Relaxed structures: Fm-3m Th(110) on F-43m InAs(110)

3 cells of Th(110) on 2 of InAs(110), with [1-1-2] along [001]; the film is strained by −1.0% and −1.0% in the plane and +1.1% along its normal. The learned potential PET-MAD placed the film on the substrate, for up to three pairs of terminations. DFT then relaxed up to 6 Å on each side of the interface, with the rest of the substrate held and the rest of the film rigid, and the same atoms of each slab alone.

The interface (As22In22Th21), relaxed in r2SCAN+rVV10:
65
Lattice="0 6.0877 0 -8.6093 0 0 0 0 48" pbc="T T F"
As -6.452 1.722 7.039
As -2.147 1.722 7.039
In -8.607 0.433 7.772
In -4.302 0.433 7.772
In -6.447 3.034 9.351
In -2.143 3.034 9.351
As -8.6 4.554 9.473
As -4.296 4.554 9.473
In -8.606 0.021 11.626
In -4.301 0.021 11.626
As -6.453 1.553 11.566
As -2.148 1.553 11.566
In -6.457 3.044 13.743
In -2.152 3.044 13.743
As -4.305 4.566 13.743
As 0 4.566 13.743
In -4.305 0 15.895
In 0 0 15.895
As -6.457 1.522 15.895
As -2.152 1.522 15.895
In -6.457 3.044 18.047
In -2.152 3.044 18.047
As -4.305 4.566 18.047
As 0 4.566 18.047
In -4.305 0 20.2
In 0 0 20.2
As -6.457 1.522 20.2
As -2.152 1.522 20.2
In -6.457 3.044 22.352
In -2.152 3.044 22.352
As -4.305 4.566 22.352
As 0 4.566 22.352
In -4.32 0.048 24.48
As -6.507 1.497 24.471
As -2.101 1.514 24.496
In -8.59 5.977 24.592
In -1.939 3.282 26.468
As -4.381 4.441 26.569
In -6.609 2.766 26.766
As -8.44 4.777 26.964
In -4.828 0.359 28.279
As -2.459 1.633 28.483
Th -4.758 3.34 29.467
In -2.048 5.332 29.729
As -7.687 3.083 29.841
Th -7.435 0.013 30.153
Th -1.611 2.314 31.165
Th -4.326 0.273 31.963
Th -6.717 3.058 32.588
Th -1.058 5.228 32.81
Th -3.836 3.893 34.195
Th -6.633 6.087 34.319
Th -0.973 2.095 34.443
Th -3.801 1.01 36.158
Th -6.671 3.039 36.158
Th -0.932 5.068 36.158
Th -0.936 2.028 37.837
Th -3.806 4.057 37.837
Th -6.675 6.087 37.837
Th -3.809 1.017 39.579
Th -6.679 3.047 39.579
Th -0.939 5.076 39.579
Th -6.68 0.007 41.198
Th -0.94 2.036 41.198
Th -3.81 4.066 41.198

The strained slab of Fm-3m Th(110) alone (Th21), relaxed in r2SCAN+rVV10:
21
Lattice="0 6.0877 0 -8.6093 0 0 0 0 24" pbc="T T F"
Th -0.427 1.739 6.807
Th -3.297 3.767 6.807
Th -6.167 5.796 6.807
Th -3.28 0.717 8.436
Th -6.15 2.746 8.435
Th -0.41 4.775 8.435
Th -0.403 1.729 10.299
Th -3.273 3.758 10.299
Th -6.143 5.787 10.299
Th -3.274 0.716 12.033
Th -6.144 2.745 12.033
Th -0.404 4.775 12.033
Th -0.408 1.735 13.712
Th -3.278 3.764 13.712
Th -6.148 5.793 13.712
Th -3.281 0.724 15.454
Th -6.151 2.753 15.454
Th -0.411 4.782 15.454
Th -0.413 1.743 17.073
Th -3.283 3.772 17.073
Th -6.152 5.801 17.073
